Relaxed structures: Fm-3m Pt(111) on P63mc MgTe(11-20)

17 cells of Pt(111) on 2 of MgTe(11-20), with [2-31] along [0001]; the film is strained by +3.2% and −0.3% in the plane and −1.8% along its normal. The learned potential PET-MAD placed the film on the substrate, for up to three pairs of terminations. DFT then relaxed up to 6 Å on each side of the interface, with the rest of the substrate held and the rest of the film rigid, and the same atoms of each slab alone.

The strained slab of Fm-3m Pt(111) alone (Pt102), relaxed in r2SCAN+rVV10:
102
Lattice="7.4361 0 0 0 15.7768 0 0 0 25.6" pbc="T T F"
Pt 5.308 0.756 7.285
Pt 2.683 1.685 7.285
Pt 0.058 2.613 7.285
Pt 4.871 3.541 7.285
Pt 2.246 4.468 7.285
Pt 7.058 5.396 7.285
Pt 4.433 6.325 7.285
Pt 1.808 7.252 7.285
Pt 6.621 8.181 7.285
Pt 3.997 9.109 7.285
Pt 1.372 10.037 7.286
Pt 6.183 10.965 7.285
Pt 3.558 11.893 7.285
Pt 0.934 12.822 7.285
Pt 5.745 13.749 7.285
Pt 3.121 14.678 7.285
Pt 0.497 15.606 7.285
Pt 2.084 0.168 9.523
Pt 6.895 1.096 9.523
Pt 4.271 2.024 9.523
Pt 1.646 2.952 9.523
Pt 6.458 3.88 9.523
Pt 3.833 4.808 9.523
Pt 1.209 5.736 9.523
Pt 6.021 6.665 9.523
Pt 3.397 7.593 9.522
Pt 0.773 8.521 9.523
Pt 5.584 9.449 9.523
Pt 2.96 10.377 9.523
Pt 0.335 11.305 9.522
Pt 5.146 12.233 9.523
Pt 2.522 13.161 9.523
Pt 7.333 14.089 9.522
Pt 4.708 15.017 9.523
Pt 3.679 0.497 11.714
Pt 1.054 1.425 11.714
Pt 5.866 2.353 11.714
Pt 3.241 3.282 11.714
Pt 0.617 4.21 11.714
Pt 5.428 5.138 11.713
Pt 2.804 6.066 11.713
Pt 0.179 6.994 11.713
Pt 4.991 7.922 11.714
Pt 2.367 8.85 11.713
Pt 7.179 9.778 11.714
Pt 4.554 10.706 11.714
Pt 1.929 11.634 11.714
Pt 6.741 12.562 11.713
Pt 4.116 13.49 11.713
Pt 1.491 14.418 11.714
Pt 6.303 15.346 11.713
Pt 5.269 0.821 13.904
Pt 2.644 1.749 13.904
Pt 0.02 2.677 13.904
Pt 4.832 3.605 13.904
Pt 2.207 4.533 13.904
Pt 7.019 5.461 13.904
Pt 4.394 6.389 13.904
Pt 1.77 7.317 13.904
Pt 6.581 8.245 13.904
Pt 3.957 9.173 13.904
Pt 1.332 10.101 13.904
Pt 6.144 11.029 13.904
Pt 3.519 11.957 13.904
Pt 0.895 12.885 13.904
Pt 5.707 13.813 13.904
Pt 3.082 14.741 13.904
Pt 0.457 15.669 13.904
Pt 2.057 0.219 16.109
Pt 6.869 1.147 16.109
Pt 4.244 2.076 16.109
Pt 1.62 3.004 16.109
Pt 6.432 3.932 16.109
Pt 3.807 4.86 16.109
Pt 1.182 5.788 16.109
Pt 5.994 6.716 16.109
Pt 3.37 7.644 16.109
Pt 0.745 8.572 16.109
Pt 5.557 9.5 16.109
Pt 2.932 10.428 16.109
Pt 0.308 11.356 16.109
Pt 5.119 12.284 16.109
Pt 2.495 13.212 16.109
Pt 7.306 14.14 16.109
Pt 4.682 15.068 16.109
Pt 3.656 0.546 18.355
Pt 1.032 1.474 18.355
Pt 5.843 2.402 18.355
Pt 3.219 3.33 18.355
Pt 0.594 4.258 18.355
Pt 5.406 5.186 18.355
Pt 2.782 6.114 18.355
Pt 0.157 7.042 18.355
Pt 4.969 7.97 18.355
Pt 2.344 8.899 18.355
Pt 7.156 9.827 18.355
Pt 4.531 10.755 18.355
Pt 1.907 11.683 18.355
Pt 6.718 12.611 18.355
Pt 4.094 13.539 18.355
Pt 1.469 14.467 18.355
Pt 6.281 15.395 18.355
